Relaxed surfaces of Co2AlSi2 (P3m1)

Miller indices refer to the conventional cell with roughly a = 3.8 Å, c = 4.8 Å. A slab's termination, or an adsorbate's site, needn't be the most stable one. Unless it was free, the lattice is the bulk crystal's, which may come from another functional.

A (10-11) slab (6 Al, 12 Co and 12 Si atoms), relaxed in r2SCAN with the first 12 atoms held:
30
Lattice="3.8201 0 0 1.91 5.7974 0 0 0 29.2911" pbc="T T F"
Si 3.82 0.599 11.414
Al 1.91 4.013 12.444
Co 3.82 2.548 12.768
Si 1.91 1.38 13.3
Co 3.82 0.133 13.776
Si 3.82 4.509 14.131
Al 3.82 2.125 15.16
Co 1.91 0.66 15.485
Si 1.91 5.29 16.017
Co 3.82 4.043 16.493
Si 1.91 2.621 16.848
Al 1.91 0.237 17.877
Al 3.82 1.904 7.08
Co 1.91 0.517 7.43
Si 1.91 5.084 7.791
Co 3.82 3.905 8.36
Si 1.91 2.504 8.657
Al 1.91 0.102 9.732
Co 1.91 4.428 10.066
Si 3.82 3.262 10.564
Co 1.91 2.017 11.072
Co 1.91 4.572 18.196
Si 3.82 3.407 18.761
Co 1.91 2.166 19.198
Si 3.82 0.749 19.543
Al 1.91 4.121 20.586
Co 3.82 2.682 20.966
Si 1.91 1.556 21.517
Co 3.82 0.297 21.816
Si 3.82 4.801 22.038

A (10-12) slab (6 Al, 12 Co and 12 Si atoms), relaxed in r2SCAN with the first 10 atoms held:
30
Lattice="3.8201 0 0 0 8.1514 0 0 0 23.8635" pbc="T T F"
Co 1.91 2.707 10.874
Si 0 6.787 10.881
Co 1.91 0.095 11.02
Si 0 1.429 10.987
Al 0 4.197 11.057
Co 0 0.022 12.807
Si 1.91 4.102 12.813
Si 1.91 6.895 12.919
Al 1.91 1.511 12.989
Co 0 5.561 12.952
Al 0 1.4 7.118
Si 0 4.083 7.058
Si 0 6.788 7.054
Co 1.91 8.052 7.091
Co 1.91 5.452 7.196
Si 1.91 1.331 8.897
Si 1.91 4.109 9.014
Co 0 5.398 8.988
Co 0 2.774 9.104
Al 1.91 6.877 9.123
Si 0 1.44 14.739
Co 1.91 5.479 14.732
Co 1.91 2.896 14.862
Si 0 4.227 14.939
Al 0 6.975 14.929
Co 0 2.739 16.626
Si 1.91 7.007 16.617
Co 0 0.236 16.757
Si 1.91 1.553 16.889
Al 1.91 4.302 16.921

A (10-13) slab (8 Al, 16 Co and 16 Si atoms), relaxed in r2SCAN with the first 15 atoms held:
40
Lattice="3.8201 0 0 1.91 11.0077 0 0 0 25.1854" pbc="T T F"
Si 3.82 8.42 10.466
Co 1.91 9.698 10.58
Al 1.91 0.125 11.021
Si 1.91 2.706 11.303
Co 3.82 4.118 11.696
Si 1.91 5.438 11.897
Co 3.82 6.715 12.011
Al 1.91 8.15 12.452
Si 1.91 10.731 12.733
Co 1.91 1.135 13.127
Si 3.82 2.455 13.328
Co 1.91 3.732 13.442
Al 3.82 5.167 13.883
Si 3.82 7.748 14.164
Co 1.91 9.16 14.558
Si 1.91 0.719 7.15
Co 3.82 2.025 7.437
Si 1.91 3.363 7.524
Co 3.82 4.591 7.803
Al 1.91 6.049 8.089
Si 1.91 8.724 8.463
Co 3.82 10.059 8.803
Si 3.82 0.392 9.002
Co 1.91 1.675 9.225
Al 3.82 3.093 9.6
Si 3.82 5.697 9.829
Co 1.91 7.096 10.262
Si 3.82 10.494 14.822
Co 3.82 0.742 14.885
Al 1.91 2.191 15.312
Si 1.91 4.812 15.573
Co 3.82 6.191 15.939
Si 1.91 7.544 16.332
Co 3.82 8.776 16.289
Al 1.91 10.207 16.839
Si 3.82 1.962 16.98
Co 1.91 3.266 17.354
Si 3.82 4.525 17.739
Co 1.91 5.73 17.672
Al 3.82 7.196 18.147

A (20-21) slab (7 Al, 14 Co and 14 Si atoms), relaxed in r2SCAN with the first 12 atoms held:
35
Lattice="3.8201 0 0 1.91 10.08 0 0 0 24.9147" pbc="T T F"
Co 3.82 4.378 10.871
Co 1.91 7.908 10.93
Al 3.82 0.119 11.726
Si 1.91 3.398 11.698
Si 3.82 6.634 11.655
Co 3.82 8.875 12.433
Co 3.82 2.325 12.492
Si 1.91 1.051 13.217
Al 3.82 4.616 13.288
Si 1.91 7.895 13.26
Co 1.91 3.292 13.996
Co 3.82 6.822 14.055
Si 1.91 9.625 6.963
Al 3.82 6.705 7.13
Co 3.82 8.988 7.842
Co 1.91 5.467 7.852
Si 3.82 4.371 8.514
Al 1.91 1.218 8.566
Si 1.91 7.676 8.55
Co 1.91 9.981 9.299
Co 1.91 3.405 9.379
Si 3.82 2.143 10.07
Si 3.82 9.026 10.138
Al 1.91 5.685 10.192
Si 3.82 2.307 14.808
Si 1.91 5.544 14.76
Al 3.82 9.101 14.848
Co 1.91 1.222 15.588
Co 1.91 7.812 15.603
Si 3.82 0.023 16.205
Al 1.91 3.463 16.439
Si 3.82 6.886 16.443
Co 3.82 2.224 17.039
Co 1.91 5.736 17.051
Si 3.82 4.56 17.58
